Relaxed point defects in Sc2Ti2O7 (C2/m)

Each is one defect in a periodic cell, named by the atoms that it adds and removes. Nearby atoms may have rearranged, and its site needn't be the most stable one. Unless it was free, the lattice is the bulk crystal's, which may come from another functional.

Rh in place of one Ti atom (O112RhSc32Ti31, charge +2, atomic moments summing to 0.9 μB), loosely relaxed in r2SCAN:
176
Lattice="1.8537 8.8922 -10.1736 -1.8537 8.8922 10.1736 10.8751 0 10.1624" pbc="T T T"
Rh 3.178 8.889 -8.179
O 3.789 8.892 -6.478
Sc 0.937 6.097 -5.072
Sc 0.939 11.685 -5.072
Sc 4.1 7.148 -5.011
Sc 4.101 10.634 -5.011
O 2.209 7.328 -4.039
O 2.213 10.459 -4.034
O 4.289 8.891 -3.762
O 1.117 4.436 -3.701
O 1.117 13.346 -3.701
Ti 2.182 8.892 -3.073
Ti 8.542 8.892 -3.092
O 0.468 8.893 -2.554
O 6.819 8.892 -2.57
Ti 1.923 4.421 -1.987
Ti 5.108 8.891 -2.029
Ti 1.923 13.36 -1.987
O 3.003 8.891 -1.378
O 9.355 8.892 -1.382
O 1.911 5.968 -1.026
O 5.09 7.351 -1.039
O 5.09 10.429 -1.038
O 1.91 11.813 -1.027
O 1.878 2.888 -0.937
O 1.879 14.895 -0.937
Sc 0.007 6.124 0.01
Sc 6.361 6.11 -0.016
Sc 3.189 7.222 -0.009
Sc 9.528 7.219 -0.031
Sc 3.188 10.56 -0.008
Sc 9.525 10.565 -0.031
Sc 0.006 11.658 0.008
Sc 6.361 11.671 -0.016
O 1.284 1.504 1.018
O 4.485 2.882 1.027
O 4.457 5.978 1.009
O 1.288 7.349 1.015
O 7.635 7.361 0.997
O 1.287 10.434 1.015
O 7.634 10.422 0.998
O 4.456 11.805 1.008
O 4.486 14.901 1.029
O 1.29 16.268 1.025
O 9.748 8.892 1.334
O 0.176 4.432 1.366
O 6.551 4.447 1.357
O 3.38 8.891 1.354
O 0.176 13.348 1.366
O 6.552 13.333 1.358
Ti 4.439 4.442 2.002
Ti 1.268 8.891 2.003
Ti 7.61 8.891 1.991
Ti 4.439 13.341 2.002
O 12.254 8.885 2.368
O 2.714 4.42 2.519
O -0.449 8.89 2.538
O 2.715 13.36 2.519
O 5.918 8.89 2.566
Ti 1.002 4.449 3.073
Ti 7.359 4.442 3.07
Ti 4.182 8.89 3.07
Ti 10.5 8.889 3.06
Ti 1.002 13.331 3.073
Ti 7.36 13.337 3.071
O 5.245 4.445 3.715
O 2.08 8.891 3.715
O 8.496 8.891 3.688
O 5.246 13.336 3.715
O 7.349 5.989 4.047
O 10.581 7.367 4.047
O 7.348 11.788 4.045
O 4.11 1.507 4.091
O 0.984 2.896 4.053
O 7.324 2.899 4.055
O 0.992 5.983 4.067
O 4.163 7.347 4.052
O 4.164 10.433 4.054
O 10.588 10.406 4.053
O 0.992 11.797 4.065
O 0.984 14.883 4.055
O 7.326 14.879 4.059
O 4.105 16.272 4.089
Sc 5.429 2.786 5.088
Sc -0.923 6.119 5.087
Sc 5.445 6.122 5.073
Sc 2.26 7.23 5.078
Sc 8.629 7.214 5.07
Sc 2.26 10.552 5.079
Sc 8.63 10.566 5.071
Sc -0.922 11.662 5.087
Sc 5.446 11.66 5.074
Sc 5.428 14.996 5.088
O 6.703 1.538 6.09
O 3.516 2.95 6.122
O 9.896 2.906 6.089
O 3.545 6.027 6.126
O 9.899 5.978 6.074
O 0.349 7.355 6.114
O 6.735 7.351 6.088
O 0.351 10.43 6.116
O 6.738 10.433 6.09
O 3.545 11.757 6.124
O 9.898 11.808 6.069
O 3.516 14.835 6.124
O 9.896 14.879 6.092
O 6.7 16.247 6.087
O 5.616 4.451 6.439
O 2.441 8.89 6.445
O 8.818 8.89 6.427
O 5.616 13.331 6.439
Ti 9.873 4.443 7.07
Ti 3.511 4.497 7.115
Ti 0.332 8.892 7.102
Ti 6.726 8.892 7.077
Ti 3.511 13.286 7.115
Ti 9.874 13.34 7.07
O 8.16 4.441 7.608
O 4.998 8.893 7.598
O 8.16 13.341 7.608
O 1.79 4.519 7.668
O -1.383 8.894 7.657
O 1.791 13.264 7.668
Ti 6.443 4.448 8.145
Ti 3.292 8.891 8.125
Ti 9.625 8.891 8.147
Ti 6.443 13.333 8.145
O 10.679 4.441 8.801
O 4.334 4.462 8.81
O 1.171 8.891 8.817
O 7.528 8.891 8.793
O 4.335 13.321 8.81
O 10.679 13.343 8.8
O 9.582 1.546 9.124
O 6.405 2.904 9.124
O 6.437 5.981 9.147
O 3.271 7.346 9.125
O 9.615 7.349 9.136
O 3.269 10.436 9.125
O 9.613 10.433 9.135
O 6.437 11.799 9.146
O 6.408 14.878 9.125
O 9.587 16.245 9.132
Sc 10.776 2.836 10.126
Sc 1.416 7.198 10.107
Sc 1.414 10.583 10.108
Sc 10.777 14.947 10.127
Sc 4.545 6.106 10.176
Sc 7.714 7.221 10.158
Sc 7.713 10.56 10.158
Sc 4.544 11.675 10.175
O 8.933 2.932 11.167
O 8.984 6.004 11.204
O 5.807 7.351 11.19
O 5.805 10.431 11.191
O 8.982 11.779 11.202
O 8.933 14.848 11.165
O 7.881 8.891 11.527
O 1.454 8.891 11.567
Ti 8.941 4.464 12.189
Ti 5.818 8.891 12.165
Ti 8.94 13.317 12.189
O 7.231 4.465 12.728
O 4.061 8.888 12.693
O 7.229 13.315 12.727
Ti 8.711 8.89 13.238
Ti 2.396 8.89 13.259
O 9.774 4.446 13.894
O 6.587 8.891 13.884
O 9.773 13.335 13.893
O 8.678 7.352 14.228
O 8.679 10.426 14.23
Sc 6.763 7.216 15.242
Sc 6.763 10.565 15.243
O 6.948 8.89 16.602
Ti 7.758 8.893 18.306

Ca in place of one Sc atom (CaO42Sc11Ti12, charge +1), loosely relaxed in r2SCAN:
66
Lattice="-0.9268 8.8922 5.0868 -0.9268 -8.8922 5.0868 9.5466 4.4461 -0.0084" pbc="T T T"
Sc 3.372 1.411 0.188
O 1.5 1.237 0.93
O 4.438 2.86 1.065
O 6.512 4.418 1.349
O 3.556 -0.226 1.391
Ti 4.414 4.418 2.026
Ti 1.292 -0.195 2.061
O 9.09 4.427 2.353
Ti 1.162 -3.699 2.643
O 2.72 4.456 2.642
O 6.071 0.008 2.81
Ti 7.387 4.416 3.032
Ti 4.292 -0.024 3.132
Ti 0.974 4.485 3.08
O 0.381 -5.147 3.733
O 2.077 0.036 3.718
O 8.626 0.034 3.691
O 5.297 4.415 3.698
O 8.412 8.894 3.704
O 7.1 -2.845 3.918
O 0.899 -2.53 4.011
O 4.146 1.566 4.014
O 0.946 2.911 4.039
O 7.403 2.891 4.032
O 0.912 6.068 4.028
O 4.18 7.288 3.997
O 4.125 -1.518 4.132
O 7.4 5.919 4.06
Sc 5.456 2.743 5.044
Sc 5.456 6.055 5.03
Sc 2.334 7.108 5.021
Sc 8.571 10.553 4.975
Sc 5.377 -2.808 5.091
Sc 2.232 1.687 5.052
Sc -0.914 2.758 5.06
Sc 5.426 11.683 5.067
Sc -0.9 -2.722 5.185
Ca 8.573 -1.854 5.213
Sc 2.255 -1.599 5.182
O 6.705 1.517 6.047
O 3.552 5.883 6.035
O 6.668 7.357 6.032
O 6.641 10.369 6.038
O 3.454 -2.961 6.097
O 0.358 1.552 6.111
O 3.537 2.842 6.115
O 6.543 -1.598 6.227
O 0.339 -1.54 6.261
O -0.805 4.485 6.324
O 5.621 4.399 6.42
O 0.435 6.918 6.433
O -0.773 -4.389 6.506
O 2.436 0.042 6.464
Ti 6.728 8.856 7.022
Ti 6.682 -0.016 7.074
Ti 3.559 4.374 7.069
Ti 0.319 0.045 7.161
O 4.978 0.117 7.663
O -1.38 0.158 7.732
O 1.816 4.456 7.688
Ti 3.28 -0.01 8.149
Ti 6.405 4.503 8.141
O 4.273 4.376 8.786
O 1.173 -0.019 8.852
O 3.253 1.494 9.195
O 6.429 3.001 9.206

Ca in place of one Sc atom (CaO42Sc11Ti12, charge +3), loosely relaxed in r2SCAN:
66
Lattice="-0.9268 8.8922 5.0868 -0.9268 -8.8922 5.0868 9.5466 4.4461 -0.0084" pbc="T T T"
Sc 3.409 1.42 0.189
O 1.557 1.293 0.966
O 4.444 2.899 1.031
O 6.507 4.441 1.342
O 3.557 -0.243 1.385
Ti 1.32 -0.16 2.043
Ti 4.42 4.426 2.035
O 9.094 4.402 2.234
O 2.724 4.48 2.66
O 6.097 -0.019 2.845
Ti 7.411 4.37 3.011
Ti 4.307 -0.068 3.114
Ti 0.983 4.48 3.099
O 8.523 -0.158 3.749
O 2.014 -0.002 3.731
O 5.32 4.381 3.692
O 8.393 8.903 3.747
O 0.317 -4.909 3.843
O 7.067 -2.819 3.913
O 4.122 1.516 3.988
O 7.417 2.818 3.971
O 0.932 2.9 4.03
O 0.899 6.074 4.045
O 4.202 7.27 3.972
O 0.895 -2.704 4.062
O 4.059 -1.565 4.093
O 7.452 5.841 4.089
Sc 2.234 1.687 5.047
Sc 5.443 2.71 5.013
Sc 5.478 6.027 5.008
Sc 2.37 7.108 4.987
Sc 8.552 10.57 4.958
Sc 5.328 -2.788 5.104
Sc -0.92 2.746 5.06
Sc 5.431 11.718 5.056
Sc -0.943 -2.731 5.231
Sc 2.242 -1.605 5.205
Ca 8.53 -1.926 5.327
O 3.553 5.854 6.014
O 6.657 7.39 5.976
O 6.644 10.395 6.026
O 3.453 -2.922 6.14
O 6.712 1.557 6.087
O 3.564 2.828 6.079
O 0.273 -1.458 6.19
O 0.383 1.617 6.164
O 6.482 -1.567 6.262
O 5.641 4.384 6.413
O -0.813 4.494 6.402
O -0.792 -4.401 6.529
O 2.415 0.031 6.46
O 0.495 6.898 6.462
Ti 3.581 4.355 7.039
Ti 6.702 8.87 6.974
Ti 6.685 0.018 7.107
Ti 0.322 0.095 7.165
O 4.962 0.158 7.636
Ti 0.373 5.286 7.582
O 1.825 4.327 7.676
O -1.36 0.281 7.806
Ti 3.262 -0.022 8.148
Ti 6.416 4.518 8.123
O 1.197 -0.008 8.845
O 4.284 4.42 8.775
O 3.301 1.481 9.2
O 6.439 3.013 9.174

Ca in place of one Sc atom (CaO42Sc11Ti12, charge +2, atomic moments summing to 0.9 μB), loosely relaxed in r2SCAN:
66
Lattice="-0.9268 8.8922 5.0868 -0.9268 -8.8922 5.0868 9.5466 4.4461 -0.0084" pbc="T T T"
Sc 3.412 1.421 0.184
O 1.562 1.313 0.966
O 4.453 2.882 1.053
O 6.516 4.433 1.333
O 3.559 -0.237 1.382
Ti 1.325 -0.14 2.039
Ti 4.423 4.427 2.028
O 9.101 4.427 2.239
O 2.735 4.472 2.672
O 6.102 -0.011 2.835
Ti 7.414 4.386 3.002
Ti 4.311 -0.056 3.114
Ti 0.989 4.477 3.09
O 2.032 0.007 3.72
O 5.329 4.398 3.686
O 8.408 8.893 3.732
O 0.322 -4.978 3.824
O 8.549 -0.161 3.756
O 7.084 -2.813 3.923
O 4.143 1.526 3.997
O 7.433 2.839 3.972
O 0.941 2.893 4.024
O 0.906 6.066 4.036
O 4.208 7.297 3.973
O 0.902 -2.72 4.056
O 4.075 -1.555 4.089
O 7.456 5.856 4.086
Sc 8.548 10.569 4.939
Sc 2.243 1.683 5.046
Sc 5.459 2.724 5.017
Sc 5.473 6.038 5.004
Sc 2.369 7.114 4.976
Sc 5.417 11.713 5.034
Sc 5.349 -2.795 5.082
Sc -0.903 2.749 5.064
Sc -0.925 -2.717 5.229
Sc 2.238 -1.613 5.195
Ca 8.509 -1.934 5.353
O 3.553 5.87 6.009
O 6.665 7.384 5.984
O 6.63 10.374 5.99
O 3.45 -2.944 6.111
O 6.714 1.534 6.056
O 3.566 2.833 6.078
O 0.305 -1.484 6.211
O 0.389 1.61 6.16
O 6.477 -1.576 6.261
O 5.634 4.4 6.407
O -0.81 4.506 6.396
O 0.487 6.931 6.428
O -0.778 -4.398 6.521
O 2.438 0.034 6.45
Ti 3.577 4.361 7.034
Ti 6.708 8.874 6.968
Ti 6.67 0.004 7.096
Ti 0.315 0.082 7.166
Ti 0.369 5.334 7.569
O 4.982 0.197 7.68
O 1.81 4.361 7.651
O -1.371 0.243 7.76
Ti 3.284 0.007 8.134
Ti 6.403 4.543 8.134
O 1.185 -0.012 8.845
O 4.268 4.4 8.762
O 3.247 1.522 9.17
O 6.442 3.036 9.193

Ca in place of one Sc atom (CaO112Sc31Ti32, charge -1), relaxed in r2SCAN:
176
Lattice="1.8537 8.8922 -10.1736 -1.8537 8.8922 10.1736 10.8751 0 10.1624" pbc="T T T"
Ti 3.155 8.884 -8.155
O 3.942 8.89 -6.437
Sc 0.935 6.125 -5.104
Sc 4.116 7.229 -5.081
Sc 4.109 10.573 -5.1
Sc 0.927 11.686 -5.091
O 2.194 7.368 -4.077
O 2.206 10.451 -4.059
O 1.113 4.455 -3.761
O 4.277 8.901 -3.727
O 1.1 13.351 -3.719
Ti 2.183 8.905 -3.081
Ti 8.521 8.89 -3.096
O 3.628 4.6 -2.67
O 6.792 8.906 -2.596
Ti 1.933 4.475 -2.019
Ti 5.092 8.899 -2.019
Ti 1.923 13.345 -2.019
O 9.286 8.819 -1.386
O 2.992 8.899 -1.363
O 2.094 2.939 -1.094
O 1.951 5.987 -0.971
O 5.092 7.368 -1.015
O 5.074 10.448 -1.043
O 1.904 11.804 -1.029
O 1.903 14.885 -1.041
Ca 0.002 2.726 -0.01
Sc 0.001 6.128 -0.001
Sc 6.354 6.111 -0.004
Sc 3.191 7.237 0.014
Sc 9.531 7.215 -0.008
Sc 3.174 10.568 -0.005
Sc 9.498 10.556 -0.024
Sc 6.35 11.68 -0.023
O 4.495 2.897 1.046
O 4.46 5.991 1.032
O 7.623 7.341 1.025
O 1.271 7.389 1.018
O 7.586 10.415 0.999
O 1.272 10.453 1.022
O 4.453 11.797 1.015
O 4.465 14.861 0.996
O 1.292 16.243 1.001
O 1.474 1.522 1.11
O 9.706 8.888 1.343
O 6.556 4.458 1.36
O 0.133 4.557 1.431
O 3.365 8.917 1.371
O 0.186 13.348 1.355
O 6.557 13.335 1.351
Ti 4.426 4.448 2.017
Ti 1.255 8.915 2.016
Ti 7.611 8.888 2.004
Ti 4.445 13.336 2.003
O 2.708 4.452 2.541
O 9.087 4.453 2.539
O -0.464 8.911 2.547
O 12.272 8.943 2.463
O 2.723 13.343 2.529
O 5.898 8.878 2.566
Ti 10.568 8.912 3.033
Ti 0.983 4.471 3.087
Ti 7.366 4.458 3.067
Ti 4.176 8.902 3.083
Ti 1.006 13.347 3.065
Ti 7.371 13.361 3.067
O 5.255 4.461 3.718
O 2.069 8.905 3.729
O 8.439 8.91 3.707
O 5.25 13.34 3.715
O 7.347 6.002 4.049
O 10.545 7.373 4.023
O 7.318 14.91 4.048
O 4.167 16.236 4.043
O 4.165 1.552 4.057
O 0.973 2.913 4.065
O 7.345 2.917 4.055
O 0.976 6.006 4.088
O 4.149 7.359 4.068
O 4.16 10.443 4.068
O 10.539 10.43 4.062
O 0.984 11.808 4.054
O 7.351 11.814 4.054
O 0.995 14.888 4.056
Sc 5.437 2.786 5.077
Sc 5.437 6.128 5.078
Sc 2.245 7.244 5.099
Sc 8.628 7.245 5.055
Sc 2.248 10.576 5.093
Sc 8.626 10.573 5.065
Sc 5.438 11.683 5.08
Sc 5.438 15.011 5.075
O 6.71 1.555 6.101
O 3.528 2.921 6.097
O 9.894 2.92 6.086
O 3.529 6.005 6.109
O 9.896 6.01 6.069
O 0.325 7.378 6.128
O 6.723 7.361 6.086
O 0.336 10.436 6.096
O 6.715 10.445 6.094
O 3.52 11.821 6.103
O 9.888 11.811 6.098
O 3.573 14.927 6.109
O 9.883 14.894 6.104
O 6.707 16.24 6.101
O 5.625 4.46 6.438
O 2.433 8.909 6.448
O 8.805 8.903 6.428
O 5.626 13.339 6.44
Ti 3.507 4.46 7.088
Ti 9.895 4.475 7.067
Ti 0.306 8.916 7.121
Ti 6.698 8.901 7.076
Ti 9.869 13.35 7.089
Ti 3.501 13.372 7.086
O 1.786 4.454 7.615
O 8.175 4.46 7.637
O 4.975 8.879 7.59
O 11.338 8.911 7.61
O 8.152 13.347 7.627
O -1.396 8.952 7.696
Ti 6.452 4.449 8.14
Ti 9.619 8.912 8.141
Ti 3.262 8.888 8.151
Ti 6.43 13.335 8.151
O 10.752 4.56 8.722
O 4.318 4.457 8.794
O 1.168 8.892 8.811
O 7.509 8.914 8.787
O 4.306 13.336 8.802
O 10.687 13.347 8.798
O 9.395 1.525 9.036
O 6.383 2.9 9.116
O 6.411 5.995 9.124
O 3.249 7.341 9.129
O 9.604 7.389 9.143
O 9.601 10.452 9.133
O 6.418 11.796 9.139
O 3.287 10.414 9.159
O 6.405 14.859 9.156
O 9.582 16.243 9.153
Sc 7.685 7.233 10.144
Sc 4.518 6.111 10.158
Sc 1.34 7.215 10.16
Sc 1.379 10.558 10.181
Sc 7.698 10.566 10.161
Sc 4.524 11.68 10.177
Sc 10.874 11.684 10.158
Sc 10.874 15.025 10.158
O 8.925 5.977 11.126
O 8.802 2.921 11.249
O 5.782 7.365 11.173
O 5.801 10.448 11.197
O 8.969 11.803 11.183
O 8.969 14.885 11.193
O 1.588 8.819 11.539
O 7.882 8.897 11.52
Ti 8.944 4.462 12.171
Ti 5.782 8.899 12.174
Ti 8.951 13.345 12.172
O 4.082 8.908 12.75
O 7.235 4.558 12.784
Ti 2.353 8.889 13.248
Ti 8.691 8.904 13.237
O 9.754 4.455 13.912
O 6.597 8.901 13.882
O 9.775 13.352 13.872
O 8.678 7.363 14.228
O 8.67 10.447 14.219
Sc 6.759 7.229 15.235
Sc 9.946 11.687 15.244
Sc 9.94 6.124 15.257
Sc 6.764 10.572 15.255
O 6.933 8.889 16.59
Ti 7.719 8.884 18.308

N in place of one O atom (NO41Sc12Ti12, charge +1), loosely relaxed in r2SCAN:
66
Lattice="-0.9268 8.8922 5.0868 -0.9268 -8.8922 5.0868 9.5466 4.4461 -0.0084" pbc="T T T"
O 1.329 1.564 0.987
O 4.457 2.96 1.004
O 3.446 -0.054 1.242
O 6.606 4.451 1.36
Ti 1.304 0.057 1.982
Ti 4.44 4.481 2.024
O 2.733 4.466 2.596
O -0.368 0.078 2.655
O 5.944 0.268 2.824
Ti 4.242 -0.29 2.894
Ti 1.036 -4.431 3.047
Ti 0.992 4.459 3.08
Ti 7.424 4.491 3.066
O 8.508 0.032 3.726
N 2.276 0.186 3.731
O 5.286 4.417 3.715
O 8.397 8.923 3.712
O 3.436 1.141 3.809
O 4.175 -1.771 3.927
O 1.096 -2.888 4.025
O 0.932 6.018 4.023
O 4.141 7.323 4.013
O 1.02 -5.952 4.055
O 7.39 -2.916 4.068
O 0.907 2.971 4.142
O 7.437 2.972 4.091
O 7.309 6.037 4.055
Sc 2.237 7.203 5.018
Sc 2.293 -7.198 5.051
Sc -0.891 -6.086 5.077
Sc -0.86 -2.773 5.089
Sc 5.486 -2.809 5.103
Sc 2.319 -1.638 5.108
Sc 5.587 2.89 5.146
Sc 5.425 6.151 5.055
Sc 8.546 7.281 5.095
Sc 8.614 10.592 5.093
Sc 5.434 11.686 5.083
Sc 2.089 1.793 5.284
O 3.661 2.911 5.95
O 0.414 -1.553 6.095
O 6.737 -1.528 6.086
O 6.755 1.549 6.082
O 3.543 6.027 6.141
O 0.359 7.372 6.111
O 6.587 7.454 6.123
O 6.7 10.484 6.145
O 3.593 -2.837 6.172
O 0.217 1.557 6.18
O 5.673 4.475 6.424
O -0.72 -4.446 6.453
O 2.406 0.057 6.479
O -0.793 4.479 6.462
Ti 3.531 4.436 7.048
Ti 0.31 -0.027 7.113
Ti 6.697 0.007 7.083
Ti 6.682 8.971 7.143
O 1.79 4.268 7.437
O 4.963 0.005 7.562
O 8.148 4.313 7.637
Ti 3.263 -0.001 8.151
Ti 6.444 4.439 8.18
O 1.143 0.009 8.796
O 4.332 4.433 8.761
O 3.258 1.539 9.141
O 6.395 2.906 9.166

N in place of one O atom (NO41Sc12Ti12, charge +3, atomic moments summing to 1.5 μB), loosely relaxed in r2SCAN:
66
Lattice="-0.9268 8.8922 5.0868 -0.9268 -8.8922 5.0868 9.5466 4.4461 -0.0084" pbc="T T T"
O 1.277 1.505 0.915
O 4.465 2.932 1.04
O 3.361 -0.082 1.363
O 6.607 4.453 1.354
Ti 1.281 0.012 1.9
Ti 4.44 4.448 2.057
Ti 4.558 -0.989 2.438
O 2.746 4.412 2.644
O -0.332 0.049 2.665
O 5.972 0.032 2.699
Ti 1.088 -4.445 3.006
Ti 7.451 4.465 3.039
Ti 0.992 4.414 3.074
O 8.59 0.046 3.684
O 5.316 4.412 3.729
O 8.401 8.907 3.677
N 2.2 0.31 3.791
O 1.255 -2.92 3.976
O 7.326 -2.879 4.04
O 4.111 -1.617 4.049
O 3.081 1.171 3.968
O 0.925 5.999 3.97
O 7.33 6.034 3.993
O 4.091 7.308 4.033
O 1.1 -5.909 4.073
O 7.479 2.956 4.078
O 0.934 2.988 4.245
Sc 2.161 7.233 4.916
Sc -0.893 -6.075 5.038
Sc 5.504 6.186 4.963
Sc 8.559 10.587 5.003
Sc 2.293 -7.198 5.098
Sc -0.826 -2.793 5.082
Sc 8.53 7.285 5.063
Sc 5.406 11.677 5.092
Sc 5.466 -2.773 5.18
Sc 2.321 -1.658 5.207
Sc 5.693 2.943 5.193
Sc 1.99 2.186 5.744
O 0.299 7.387 6.001
O 6.631 7.478 6.037
O 0.422 -1.531 6.063
O 6.766 -1.538 6.089
O 6.82 1.558 6.095
O 3.834 2.93 6.052
O 6.693 10.504 6.139
O 3.576 -2.841 6.23
O 0.101 1.629 6.327
O -0.687 -4.476 6.432
O -0.781 4.516 6.426
O 5.648 4.611 6.435
O 3.587 6.31 6.41
O 2.344 0.174 6.497
Ti 0.283 -0.017 7.12
Ti 6.692 0.005 7.064
O 1.797 4.037 7.125
Ti 3.582 4.474 7.081
Ti 6.766 8.975 7.091
O 4.949 -0.038 7.549
O 8.128 4.232 7.653
Ti 3.258 -0.001 8.144
Ti 6.448 4.472 8.177
O 1.099 0.014 8.82
O 4.219 4.468 8.78
O 3.23 1.524 9.141
O 6.305 2.916 9.123

N in place of one O atom (NO41Sc12Ti12, atomic moments summing to 0.7 μB), loosely relaxed in r2SCAN:
66
Lattice="-0.9268 8.8922 5.0868 -0.9268 -8.8922 5.0868 9.5466 4.4461 -0.0084" pbc="T T T"
O 1.27 1.57 0.987
O 4.465 2.908 1.017
O 6.583 4.443 1.35
O 3.34 -0.002 1.37
Ti 1.251 -0.001 1.938
Ti 4.443 4.445 2.009
O 5.917 0.004 2.514
O 2.72 4.45 2.519
O -0.423 -0.004 2.619
Ti 4.224 0.001 3.046
Ti 1.005 -4.445 3.056
Ti 7.373 4.442 3.063
Ti 0.997 4.451 3.051
N 1.972 0.003 3.742
O 8.437 0.006 3.693
O 5.259 4.442 3.713
O 8.435 8.892 3.694
O 0.982 -5.993 4.025
O 7.336 -2.895 4.037
O 7.336 2.895 4.043
O 0.979 6.003 4.014
O 7.339 5.99 4.042
O 0.988 -2.943 4.094
O 4.15 -1.517 4.06
O 4.143 1.521 4.053
O 0.982 2.948 4.091
O 4.156 7.345 4.056
Sc 8.616 10.557 5.045
Sc 2.249 -7.209 5.076
Sc 5.434 -2.772 5.076
Sc 2.24 -1.685 5.114
Sc 8.615 -1.659 5.052
Sc 2.233 1.689 5.115
Sc 8.616 1.667 5.068
Sc 5.43 2.77 5.072
Sc 5.437 6.113 5.07
Sc 2.246 7.212 5.07
Sc 8.618 7.224 5.058
Sc 5.44 11.675 5.069
O 3.565 -2.907 6.115
O 0.329 -1.535 6.108
O 6.711 -1.543 6.09
O 0.329 1.537 6.107
O 6.706 1.538 6.09
O 3.558 2.902 6.115
O 3.532 5.989 6.1
O 0.343 7.32 6.072
O 6.711 7.352 6.087
O 6.717 10.437 6.083
O -0.75 -4.448 6.43
O -0.752 4.447 6.432
O 5.628 4.448 6.431
O 2.42 -0.001 6.481
Ti 0.331 0.001 7.107
Ti 6.685 -0.003 7.077
Ti 3.519 4.449 7.089
Ti 6.723 8.895 7.063
O -1.388 0.002 7.645
O 4.971 -0.005 7.622
O 1.791 4.443 7.595
Ti 6.435 4.453 8.141
Ti 3.254 0.002 8.167
O 1.141 0.006 8.823
O 4.323 4.456 8.801
O 3.234 1.548 9.147
O 6.41 2.908 9.126

N in place of one O atom (NO41Sc12Ti12, charge +2, atomic moments summing to 0.8 μB), loosely relaxed in r2SCAN:
66
Lattice="-0.9268 8.8922 5.0868 -0.9268 -8.8922 5.0868 9.5466 4.4461 -0.0084" pbc="T T T"
O 1.244 1.548 0.985
O 3.319 0.044 1.26
O 4.547 2.482 1.384
O 6.602 4.313 1.352
Ti 1.267 -0.011 1.929
Ti 4.469 4.331 2.014
O 2.729 4.422 2.336
O 5.953 -0.001 2.623
Ti 4.413 0.822 2.555
O -0.373 0.003 2.697
Ti 0.995 -4.396 3.079
Ti 1.025 4.392 3.053
Ti 7.42 4.426 3.098
N 2.216 -0.298 3.738
O 8.434 0.005 3.71
O 5.222 4.482 3.685
O 8.494 8.844 3.707
O 3.479 -0.745 3.75
O 7.336 5.978 4.049
O 0.974 -5.939 4.054
O 7.372 -2.956 4.099
O 0.916 -2.888 4.103
O 4.067 1.768 4.056
O 1.05 2.86 4.051
O 7.309 2.929 4.112
O 1.052 5.902 4.065
O 4.148 7.375 4.06
Sc 2.194 -7.225 4.978
Sc -0.896 6.063 5.042
Sc 5.525 11.583 5.013
Sc 8.606 -1.645 5.065
Sc 8.573 1.649 5.105
Sc -0.902 2.739 5.073
Sc 5.428 6.136 5.076
Sc 2.267 7.199 5.076
Sc 5.566 -2.95 5.196
Sc 2.276 1.69 5.2
Sc 5.431 2.818 5.167
Sc 2.138 -1.798 5.29
O 3.632 -3.056 5.942
O 0.32 7.369 6.025
O 6.674 -1.554 6.114
O 0.367 1.523 6.111
O 6.67 1.516 6.114
O 3.544 5.996 6.113
O 6.731 7.311 6.12
O 6.74 10.368 6.058
O 0.307 -1.619 6.226
O 3.524 2.873 6.24
O -0.734 4.421 6.448
O 5.607 4.466 6.448
O -0.778 -4.466 6.453
O 2.437 -0.046 6.488
Ti 0.315 -0.011 7.115
Ti 6.689 -0.016 7.111
Ti 3.505 4.472 7.128
Ti 6.765 8.851 7.073
O 8.144 4.463 7.599
O 4.994 0.037 7.733
O 1.799 4.555 7.68
Ti 6.444 4.43 8.142
Ti 3.261 0.032 8.181
O 1.122 0.011 8.806
O 4.345 4.443 8.827
O 3.175 1.615 9.14
O 6.428 2.849 9.088
